Relaxed structures: Pbam Ru5Si3(010) on Fm-3m Cu(100)

3 cells of Ru5Si3(010) on 10 of Cu(100), with [100] along [011]; the film is strained by +4.7% and −3.5% in the plane and −0.1% along its normal. The learned potential PET-MAD placed the film on the substrate, for up to three pairs of terminations. DFT then relaxed up to 6 Å on each side of the interface, with the rest of the substrate held and the rest of the film rigid, and the same atoms of each slab alone.

The interface (70 Cu, 45 Ru and 27 Si atoms), relaxed in r2SCAN+rVV10:
142
Lattice="5.0479 0 0 0 12.6197 0 0 0 38.4" pbc="T T F"
Cu 0 2.523 6.526
Cu 2.524 2.523 6.526
Cu 0 5.047 6.526
Cu 2.524 5.047 6.526
Cu 0 7.571 6.526
Cu 2.524 7.571 6.526
Cu 0 10.095 6.526
Cu 2.524 10.095 6.526
Cu 0 12.618 6.526
Cu 2.524 12.618 6.526
Cu 1.261 1.261 8.244
Cu 3.785 1.261 8.244
Cu 1.261 3.784 8.244
Cu 3.785 3.784 8.244
Cu 1.261 6.308 8.244
Cu 3.785 6.308 8.244
Cu 1.261 8.832 8.244
Cu 3.785 8.832 8.244
Cu 1.261 11.356 8.244
Cu 3.785 11.356 8.244
Cu 0.001 0.001 10.021
Cu 2.525 0.001 10.021
Cu 0.001 2.525 10.021
Cu 2.525 2.525 10.021
Cu 0.001 5.049 10.021
Cu 2.525 5.049 10.021
Cu 0.001 7.573 10.021
Cu 2.525 7.573 10.021
Cu 0.001 10.097 10.021
Cu 2.525 10.097 10.021
Cu 1.262 1.262 11.775
Cu 3.786 1.262 11.775
Cu 1.262 3.786 11.775
Cu 3.786 3.786 11.775
Cu 1.262 6.31 11.775
Cu 3.786 6.31 11.775
Cu 1.262 8.834 11.775
Cu 3.786 8.834 11.775
Cu 1.262 11.358 11.775
Cu 3.786 11.358 11.775
Cu 2.519 5.061 13.526
Cu 5.029 5.061 13.531
Cu 2.519 7.556 13.525
Cu 5.03 7.556 13.53
Cu 0.002 0 13.551
Cu 2.545 0 13.562
Cu 2.53 2.5 13.558
Cu 5.045 2.501 13.554
Cu 2.531 10.117 13.558
Cu 5.046 10.117 13.554
Cu 1.257 3.814 15.247
Cu 1.258 8.799 15.246
Cu 1.274 1.213 15.339
Cu 3.776 3.813 15.273
Cu 1.228 6.309 15.306
Cu 3.776 8.801 15.272
Cu 1.275 11.404 15.336
Cu 3.815 1.218 15.387
Cu 3.737 6.309 15.365
Cu 3.816 11.399 15.384
Cu 0.043 2.607 16.991
Cu 2.534 2.564 16.957
Cu 0.045 10.008 16.984
Cu 2.535 10.051 16.952
Cu 2.438 4.992 17.131
Cu 5 5.015 17.087
Cu 2.437 7.623 17.138
Cu 4.998 7.599 17.091
Cu 2.549 12.614 17.334
Cu 0.046 12.613 17.351
Si 1.21 6.3 18.817
Si 1.303 2.015 18.886
Ru 3.752 6.3 18.912
Si 1.304 10.576 18.888
Ru 3.824 1.714 18.971
Ru 3.825 10.881 18.971
Ru 0.528 4.157 19.657
Ru 0.527 8.437 19.665
Ru 1.212 12.606 20.124
Si 3.282 4.263 20.166
Si 3.278 8.333 20.164
Si 3.743 12.607 20.471
Ru 2.091 6.296 21.039
Ru 2.181 2.381 21.067
Ru 2.182 10.214 21.069
Ru 4.718 2.079 21.477
Ru 4.657 6.295 21.458
Ru 4.718 10.516 21.479
Si 0.73 4.236 22.269
Si 0.729 8.358 22.271
Si 0.572 12.608 22.518
Ru 2.981 12.607 22.606
Ru 3.138 4.247 22.665
Ru 3.139 8.344 22.663
Ru 1.398 2.12 23.725
Si 3.917 2.065 23.702
Ru 1.404 6.298 23.714
Si 3.977 6.295 23.747
Ru 1.398 10.474 23.725
Si 3.916 10.524 23.702
Ru 4.75 4.19 24.798
Ru 4.75 8.397 24.798
Ru 4.75 12.603 24.798
Si 2.108 4.199 24.988
Si 2.108 8.406 24.988
Si 2.108 12.612 24.988
Ru 3.13 2.088 25.915
Ru 3.13 6.295 25.915
Ru 3.13 10.501 25.915
Ru 0.607 2.088 26.377
Ru 0.607 6.294 26.377
Ru 0.607 10.501 26.377
Si 4.635 4.195 27.306
Si 4.635 8.402 27.306
Si 4.635 12.608 27.306
Ru 2.232 4.19 27.444
Ru 2.232 8.396 27.444
Ru 2.232 12.603 27.444
Si 1.412 2.088 28.587
Si 1.412 6.295 28.587
Si 1.412 10.501 28.587
Ru 3.902 2.088 28.657
Ru 3.902 6.295 28.657
Ru 3.902 10.502 28.657
Ru 0.541 4.191 29.622
Ru 0.541 8.397 29.622
Ru 0.541 12.604 29.622
Si 3.087 4.193 29.709
Si 3.087 8.399 29.709
Si 3.087 12.606 29.709
Ru 2.088 2.089 30.877
Ru 2.088 6.295 30.877
Ru 2.088 10.502 30.877
Ru 4.724 2.086 31.288
Ru 4.724 6.293 31.288
Ru 4.724 10.499 31.288
Si 1.234 4.191 31.946
Ru 3.706 4.191 31.926
Si 1.234 8.398 31.946
Ru 3.706 8.398 31.926
Si 1.234 12.604 31.946
Ru 3.706 12.604 31.926

The strained slab of Pbam Ru5Si3(010) alone (45 Ru and 27 Si atoms), relaxed in r2SCAN+rVV10:
72
Lattice="5.0479 0 0 0 12.6197 0 0 0 26.88" pbc="T T F"
Si 1.235 6.297 6.903
Ru 3.765 6.291 6.946
Ru 3.679 1.994 7.018
Si 1.176 2.142 6.996
Si 1.179 10.435 6.997
Ru 3.68 10.593 7.021
Ru 0.5 4.223 7.848
Ru 0.488 8.361 7.856
Si 3.18 4.236 8.11
Si 3.167 8.347 8.101
Ru 1.244 12.6 8.064
Si 3.74 12.604 8.272
Ru 2.116 6.292 9.103
Ru 2.144 2.339 9.177
Ru 2.142 10.243 9.178
Ru 4.709 2.002 9.473
Ru 4.652 6.287 9.542
Ru 4.707 10.584 9.474
Si 0.716 4.22 10.347
Si 0.716 8.363 10.349
Si 0.597 12.603 10.488
Ru 2.992 12.602 10.538
Ru 3.144 4.226 10.663
Ru 3.147 8.355 10.66
Si 3.91 2.046 11.703
Ru 1.406 6.293 11.736
Si 3.91 10.534 11.704
Ru 1.384 2.102 11.756
Si 3.963 6.29 11.781
Ru 1.385 10.483 11.756
Ru 4.749 4.185 12.809
Ru 4.749 8.392 12.809
Ru 4.749 12.598 12.809
Si 2.107 4.194 12.998
Si 2.107 8.4 12.998
Si 2.107 12.607 12.998
Ru 3.129 2.083 13.925
Ru 3.129 6.29 13.925
Ru 3.129 10.496 13.925
Ru 0.606 2.083 14.387
Ru 0.606 6.289 14.387
Ru 0.606 10.496 14.387
Si 4.634 4.19 15.316
Si 4.634 8.396 15.316
Si 4.634 12.603 15.316
Ru 2.231 4.185 15.455
Ru 2.231 8.391 15.455
Ru 2.231 12.598 15.455
Si 1.411 2.083 16.597
Si 1.411 6.29 16.597
Si 1.411 10.496 16.597
Ru 3.901 2.083 16.667
Ru 3.901 6.29 16.667
Ru 3.901 10.496 16.667
Ru 0.54 4.186 17.632
Ru 0.54 8.392 17.632
Ru 0.54 12.599 17.632
Si 3.086 4.188 17.72
Si 3.086 8.394 17.72
Si 3.086 12.601 17.72
Ru 2.087 2.083 18.887
Ru 2.087 6.29 18.887
Ru 2.087 10.497 18.887
Ru 4.723 2.081 19.299
Ru 4.723 6.287 19.299
Ru 4.723 10.494 19.299
Ru 3.705 4.186 19.936
Ru 3.705 8.393 19.936
Ru 3.705 12.599 19.936
Si 1.234 4.186 19.957
Si 1.234 8.393 19.957
Si 1.234 12.599 19.957

The interface (70 Cu, 45 Ru and 27 Si atoms), relaxed in r2SCAN+rVV10:
142
Lattice="5.0479 0 0 0 12.6197 0 0 0 40.32" pbc="T T F"
Cu 0 2.523 7.447
Cu 2.524 2.523 7.447
Cu 0 5.047 7.447
Cu 2.524 5.047 7.447
Cu 0 7.571 7.447
Cu 2.524 7.571 7.447
Cu 0 10.095 7.447
Cu 2.524 10.095 7.447
Cu 0 12.618 7.447
Cu 2.524 12.618 7.447
Cu 1.261 1.261 9.165
Cu 3.785 1.261 9.165
Cu 1.261 3.784 9.165
Cu 3.785 3.784 9.165
Cu 1.261 6.308 9.165
Cu 3.785 6.308 9.165
Cu 1.261 8.832 9.165
Cu 3.785 8.832 9.165
Cu 1.261 11.356 9.165
Cu 3.785 11.356 9.165
Cu 0.001 0.001 10.943
Cu 2.525 0.001 10.943
Cu 0.001 2.525 10.943
Cu 2.525 2.525 10.943
Cu 0.001 5.049 10.943
Cu 2.525 5.049 10.943
Cu 0.001 7.573 10.943
Cu 2.525 7.573 10.943
Cu 0.001 10.097 10.943
Cu 2.525 10.097 10.943
Cu 1.262 1.262 12.697
Cu 3.786 1.262 12.697
Cu 1.262 3.786 12.697
Cu 3.786 3.786 12.697
Cu 1.262 6.31 12.697
Cu 3.786 6.31 12.697
Cu 1.262 8.834 12.697
Cu 3.786 8.834 12.697
Cu 1.262 11.358 12.697
Cu 3.786 11.358 12.697
Cu 0.01 7.588 14.446
Cu 0.01 10.08 14.447
Cu 0.001 0.012 14.473
Cu 2.518 0.004 14.475
Cu 2.508 2.523 14.454
Cu 5.043 2.523 14.459
Cu 0.001 5.036 14.474
Cu 2.518 5.045 14.475
Cu 2.523 7.586 14.46
Cu 2.523 10.082 14.461
Cu 3.762 1.307 16.236
Cu 3.761 3.737 16.232
Cu 1.257 6.347 16.212
Cu 3.804 6.356 16.178
Cu 1.258 11.324 16.212
Cu 3.804 11.316 16.178
Cu 1.25 1.297 16.259
Cu 1.25 3.748 16.255
Cu 1.254 8.834 16.278
Cu 3.811 8.833 16.252
Cu 5.019 0.001 17.866
Cu 5.017 5.042 17.855
Cu 2.572 5.142 17.887
Cu 2.571 12.525 17.897
Cu 2.552 7.573 18.018
Cu 2.552 10.1 18.013
Cu 2.425 2.525 18.124
Cu 0.006 7.496 18.125
Cu 0.002 10.167 18.111
Cu 4.974 2.525 18.301
Si 3.855 8.844 19.847
Ru 1.267 0.539 19.891
Si 3.845 0.56 19.918
Si 3.844 4.538 19.922
Ru 1.261 4.553 19.888
Ru 1.322 8.85 19.895
Ru 2.428 6.652 20.52
Ru 2.429 11.049 20.507
Ru 2.451 2.55 20.741
Ru 4.88 6.726 20.995
Ru 4.879 10.981 20.987
Ru 4.897 2.545 21.128
Ru 3.212 8.854 22.148
Si 0.747 0.42 22.207
Si 0.749 4.667 22.209
Si 0.741 8.855 22.176
Ru 3.213 0.429 22.263
Ru 3.214 4.659 22.271
Ru 1.592 6.762 23.237
Ru 1.592 10.946 23.235
Ru 1.593 2.544 23.295
Si 4.119 2.542 23.326
Si 4.119 6.788 23.259
Si 4.118 10.921 23.254
Ru 4.905 0.425 24.423
Ru 4.906 4.662 24.425
Ru 4.903 8.855 24.397
Si 2.266 0.435 24.645
Si 2.266 4.654 24.647
Si 2.277 8.854 24.626
Ru 3.322 2.544 25.503
Ru 3.322 6.751 25.503
Ru 3.322 10.957 25.503
Ru 0.799 2.544 25.964
Ru 0.799 6.75 25.964
Ru 0.799 10.957 25.964
Si 4.827 0.444 26.894
Si 4.827 4.651 26.894
Si 4.827 8.857 26.894
Ru 2.42 0.439 27.084
Ru 2.42 4.646 27.084
Ru 2.42 8.852 27.084
Si 1.583 2.543 28.152
Ru 4.095 2.544 28.155
Si 1.583 6.75 28.152
Ru 4.095 6.751 28.155
Si 1.583 10.956 28.152
Ru 4.095 10.957 28.155
Ru 0.745 0.44 29.247
Ru 0.745 4.647 29.247
Ru 0.745 8.853 29.247
Si 3.398 0.443 29.532
Si 3.398 4.649 29.532
Si 3.398 8.856 29.532
Ru 2.337 2.546 30.361
Ru 2.337 6.752 30.361
Ru 2.337 10.959 30.361
Ru 4.848 2.543 30.763
Ru 4.848 6.75 30.763
Ru 4.848 10.956 30.763
Si 0.932 0.443 31.689
Si 0.932 4.65 31.689
Si 0.932 8.856 31.689
Ru 3.33 0.442 32.027
Ru 3.33 4.648 32.027
Ru 3.33 8.855 32.027
Ru 1.419 2.546 32.914
Si 3.932 2.545 32.943
Ru 1.419 6.752 32.914
Si 3.932 6.752 32.943
Ru 1.419 10.959 32.914
Si 3.932 10.958 32.943

The strained slab of Pbam Ru5Si3(010) alone (45 Ru and 27 Si atoms), relaxed in r2SCAN+rVV10:
72
Lattice="5.0479 0 0 0 12.6197 0 0 0 26.88" pbc="T T F"
Ru 1.332 0.442 6.931
Si 3.861 0.441 6.913
Ru 1.332 4.648 6.931
Si 3.861 4.648 6.913
Ru 1.332 8.855 6.931
Si 3.861 8.854 6.913
Ru 2.389 2.545 7.681
Ru 2.389 6.751 7.681
Ru 2.389 10.958 7.681
Ru 4.809 2.545 7.984
Ru 4.809 6.751 7.984
Ru 4.809 10.958 7.984
Si 0.723 0.441 9.164
Si 0.723 4.648 9.164
Si 0.723 8.855 9.164
Ru 3.214 0.441 9.27
Ru 3.214 4.648 9.27
Ru 3.214 8.854 9.27
Ru 1.57 2.545 10.234
Ru 1.571 6.751 10.234
Ru 1.571 10.958 10.234
Si 4.124 2.545 10.272
Si 4.125 6.751 10.272
Si 4.125 10.958 10.272
Ru 4.913 0.441 11.419
Ru 4.913 4.648 11.419
Ru 4.913 8.854 11.419
Si 2.268 0.442 11.637
Si 2.267 4.648 11.637
Si 2.268 8.855 11.637
Ru 3.314 2.545 12.494
Ru 3.314 6.752 12.494
Ru 3.314 10.958 12.494
Ru 0.79 2.545 12.955
Ru 0.79 6.751 12.955
Ru 0.79 10.958 12.955
Si 4.819 0.445 13.885
Si 4.819 4.652 13.885
Si 4.819 8.858 13.885
Ru 2.411 0.44 14.075
Ru 2.411 4.647 14.075
Ru 2.411 8.853 14.075
Si 1.575 2.544 15.143
Ru 4.086 2.545 15.146
Si 1.575 6.751 15.143
Ru 4.086 6.752 15.146
Si 1.575 10.957 15.143
Ru 4.086 10.958 15.146
Ru 0.736 0.441 16.238
Ru 0.736 4.647 16.238
Ru 0.736 8.854 16.238
Si 3.389 0.443 16.524
Si 3.389 4.65 16.524
Si 3.389 8.857 16.524
Ru 2.329 2.547 17.352
Ru 2.329 6.753 17.352
Ru 2.329 10.96 17.352
Ru 4.839 2.544 17.754
Ru 4.839 6.751 17.754
Ru 4.839 10.957 17.754
Si 0.923 0.444 18.68
Si 0.923 4.651 18.68
Si 0.923 8.857 18.68
Ru 3.321 0.443 19.018
Ru 3.321 4.649 19.018
Ru 3.321 8.856 19.018
Ru 1.41 2.547 19.905
Si 3.923 2.546 19.934
Ru 1.41 6.753 19.905
Si 3.923 6.753 19.934
Ru 1.41 10.96 19.905
Si 3.923 10.959 19.934

The interface (70 Cu, 45 Ru and 27 Si atoms), relaxed in r2SCAN+rVV10:
142
Lattice="5.0479 0 0 0 12.6197 0 0 0 40.32" pbc="T T F"
Cu 0 2.523 7.449
Cu 2.524 2.523 7.449
Cu 0 5.047 7.449
Cu 2.524 5.047 7.449
Cu 0 7.571 7.449
Cu 2.524 7.571 7.449
Cu 0 10.095 7.449
Cu 2.524 10.095 7.449
Cu 0 12.618 7.449
Cu 2.524 12.618 7.449
Cu 1.261 1.261 9.167
Cu 3.785 1.261 9.167
Cu 1.261 3.784 9.167
Cu 3.785 3.784 9.167
Cu 1.261 6.308 9.167
Cu 3.785 6.308 9.167
Cu 1.261 8.832 9.167
Cu 3.785 8.832 9.167
Cu 1.261 11.356 9.167
Cu 3.785 11.356 9.167
Cu 0.001 0.001 10.945
Cu 2.525 0.001 10.945
Cu 0.001 2.525 10.945
Cu 2.525 2.525 10.945
Cu 0.001 5.049 10.945
Cu 2.525 5.049 10.945
Cu 0.001 7.573 10.945
Cu 2.525 7.573 10.945
Cu 0.001 10.097 10.945
Cu 2.525 10.097 10.945
Cu 1.262 1.262 12.699
Cu 3.786 1.262 12.699
Cu 1.262 3.786 12.699
Cu 3.786 3.786 12.699
Cu 1.262 6.31 12.699
Cu 3.786 6.31 12.699
Cu 1.262 8.834 12.699
Cu 3.786 8.834 12.699
Cu 1.262 11.358 12.699
Cu 3.786 11.358 12.699
Cu 0.01 -0.001 14.456
Cu 2.518 -0.001 14.456
Cu 0.006 2.511 14.474
Cu 2.524 2.515 14.48
Cu 0.007 5.072 14.451
Cu 2.517 5.073 14.46
Cu 0.006 7.549 14.452
Cu 2.518 7.548 14.46
Cu 0.006 10.109 14.474
Cu 2.524 10.106 14.48
Cu 3.789 1.203 16.232
Cu 1.263 3.832 16.195
Cu 3.796 3.841 16.169
Cu 1.264 8.792 16.196
Cu 3.797 8.783 16.17
Cu 3.789 11.416 16.236
Cu 1.268 1.212 16.264
Cu 1.245 6.31 16.315
Cu 3.785 6.31 16.277
Cu 1.269 11.407 16.267
Cu 2.568 2.581 17.843
Cu 5.042 2.55 17.832
Cu 5.043 10.072 17.839
Cu 2.568 10.038 17.851
Cu 2.525 5.002 18.064
Cu 5.022 4.975 18.12
Cu 2.526 7.618 18.058
Cu 5.022 7.647 18.114
Cu 2.475 0.003 18.225
Cu 5.018 0.005 18.34
Si 3.807 2.005 19.797
Si 3.771 6.319 19.773
Si 3.807 10.645 19.795
Ru 1.288 1.975 19.896
Ru 1.286 6.319 19.911
Ru 1.288 10.673 19.898
Si 0.437 4.164 20.737
Si 0.439 8.479 20.733
Ru 3.026 8.482 20.746
Ru 3.024 4.162 20.752
Si 0.367 0.014 20.905
Ru 3.008 0.015 20.902
Ru 4.631 6.323 22.014
Ru 4.643 2.132 22.073
Ru 4.644 10.513 22.07
Si 2.227 2.143 22.173
Si 2.252 6.324 22.166
Si 2.229 10.502 22.173
Ru 1.242 4.243 23.004
Ru 1.243 8.403 23.002
Ru 1.248 0.012 23.083
Ru 3.765 0.011 23.521
Ru 3.755 4.25 23.492
Ru 3.755 8.396 23.491
Si 4.735 2.127 24.537
Si 4.73 6.324 24.517
Si 4.734 10.519 24.536
Ru 2.11 2.126 24.618
Ru 2.096 6.324 24.635
Ru 2.109 10.521 24.619
Ru 0.423 0.016 25.711
Si 2.949 0.012 25.709
Ru 0.423 4.223 25.711
Si 2.949 4.219 25.709
Ru 0.423 8.429 25.711
Si 2.949 8.425 25.709
Ru 3.786 2.103 26.802
Ru 3.786 6.309 26.802
Ru 3.786 10.516 26.802
Si 1.144 2.111 26.992
Si 1.144 6.318 26.992
Si 1.144 10.524 26.992
Ru 2.166 0 27.919
Ru 2.166 4.207 27.919
Ru 2.166 8.414 27.919
Ru 4.698 0.004 28.371
Ru 4.698 4.21 28.371
Ru 4.698 8.417 28.371
Si 3.684 2.106 29.312
Si 3.684 6.312 29.312
Si 3.684 10.519 29.312
Ru 1.251 2.102 29.539
Ru 1.251 6.308 29.539
Ru 1.251 10.515 29.539
Ru 2.972 0.002 30.529
Si 0.492 4.203 30.541
Ru 2.972 4.208 30.529
Si 0.492 8.41 30.541
Ru 2.972 8.415 30.529
Si 0.492 12.617 30.541
Ru 4.548 2.103 31.772
Ru 4.548 6.31 31.772
Ru 4.548 10.516 31.772
Si 2.136 2.11 31.926
Si 2.136 6.316 31.926
Si 2.136 10.523 31.926
Ru 1.191 0.005 32.759
Ru 1.191 4.212 32.759
Ru 1.191 8.418 32.759
Ru 3.682 4.201 32.959
Ru 3.682 8.407 32.959
Ru 3.682 12.614 32.959

The strained slab of Pbam Ru5Si3(010) alone (45 Ru and 27 Si atoms), relaxed in r2SCAN+rVV10:
72
Lattice="5.0479 0 0 0 12.6197 0 0 0 26.88" pbc="T T F"
Ru 1.282 2.116 6.941
Si 3.786 2.116 6.856
Ru 1.282 6.323 6.941
Si 3.786 6.323 6.856
Ru 1.282 10.529 6.941
Si 3.786 10.529 6.856
Si 0.429 0.013 7.837
Si 0.429 4.219 7.837
Si 0.429 8.426 7.837
Ru 3.007 0.013 7.884
Ru 3.007 4.219 7.884
Ru 3.007 8.426 7.884
Ru 4.625 2.116 9.109
Ru 4.626 6.322 9.109
Ru 4.625 10.529 9.109
Si 2.198 2.116 9.181
Si 2.198 6.323 9.181
Si 2.198 10.53 9.181
Ru 1.247 0.013 10.085
Ru 1.247 4.219 10.085
Ru 1.247 8.426 10.085
Ru 3.77 0.011 10.548
Ru 3.77 4.218 10.548
Ru 3.77 8.425 10.548
Si 4.757 2.116 11.582
Si 4.757 6.323 11.582
Si 4.757 10.529 11.582
Ru 2.129 2.116 11.666
Ru 2.128 6.323 11.666
Ru 2.129 10.529 11.666
Ru 0.443 0.016 12.76
Si 2.968 0.011 12.758
Ru 0.443 4.222 12.76
Si 2.968 4.218 12.758
Ru 0.443 8.429 12.76
Si 2.968 8.425 12.758
Ru 3.805 2.102 13.851
Ru 3.805 6.308 13.851
Ru 3.805 10.515 13.851
Si 1.163 2.111 14.041
Si 1.163 6.317 14.041
Si 1.163 10.524 14.041
Ru 2.186 0 14.968
Ru 2.186 4.206 14.968
Ru 2.186 8.413 14.968
Ru 4.718 0.003 15.42
Ru 4.718 4.21 15.42
Ru 4.718 8.416 15.42
Si 3.704 2.105 16.361
Si 3.704 6.312 16.361
Si 3.704 10.518 16.361
Ru 1.271 2.101 16.588
Ru 1.271 6.308 16.588
Ru 1.271 10.514 16.588
Ru 2.991 0.001 17.578
Si 0.511 4.203 17.59
Ru 2.991 4.208 17.578
Si 0.511 8.409 17.59
Ru 2.991 8.414 17.578
Si 0.511 12.616 17.59
Ru 4.568 2.103 18.821
Ru 4.568 6.309 18.821
Ru 4.568 10.516 18.821
Si 2.156 2.109 18.975
Si 2.156 6.316 18.975
Si 2.156 10.522 18.975
Ru 1.21 0.004 19.808
Ru 1.21 4.211 19.808
Ru 1.21 8.418 19.808
Ru 3.701 4.2 20.009
Ru 3.701 8.407 20.009
Ru 3.701 12.613 20.009
